Relaxed structures: V4SiTe8

In V4SiTe8, every Si atom was replaced by Ge or Sn. Each began in the structure of V4SiTe8, and the atoms and the lattice relaxed within its symmetry.

V4SiTe8 (F-43m), spin-polarized, relaxed in optPBE-vdW (VASP):
{"group": "F-43m", "cell": {"a": 11.028}, "sites": [["Si", "4a", 0, 0, 0], ["Te", "16e", 0.1334, 0.1334, 0.6334], ["Te", "16e", 0.1377, 0.1377, 0.1377], ["V", "16e", 0.1007, 0.1007, 0.3993]]}

V4GeTe8 (F-43m), spin-polarized, relaxed in r2SCAN (our DFT code) (doubtful):
{"group": "F-43m", "cell": {"a": 11.204}, "sites": [["Ge", "4a", 0, 0, 0], ["Te", "16e", 0.1289, 0.1289, 0.6289], ["Te", "16e", 0.1386, 0.1386, 0.1386], ["V", "16e", 0.1083, 0.1083, 0.3917]]}

V4SnTe8 (F-43m), spin-polarized, relaxed in optPBE-vdW (VASP):
{"group": "F-43m", "cell": {"a": 11.264}, "sites": [["Sn", "4a", 0, 0, 0], ["Te", "16e", 0.131, 0.131, 0.631], ["Te", "16e", 0.1436, 0.1436, 0.1436], ["V", "16e", 0.1007, 0.1007, 0.3993]]}

V4SnTe8 (F-43m), spin-polarized, relaxed in r2SCAN (our DFT code) (doubtful):
{"group": "F-43m", "cell": {"a": 11.374}, "sites": [["Sn", "4a", 0, 0, 0], ["Te", "16e", 0.127, 0.127, 0.627], ["Te", "16e", 0.1418, 0.1418, 0.1418], ["V", "16e", 0.1083, 0.1083, 0.3917]]}
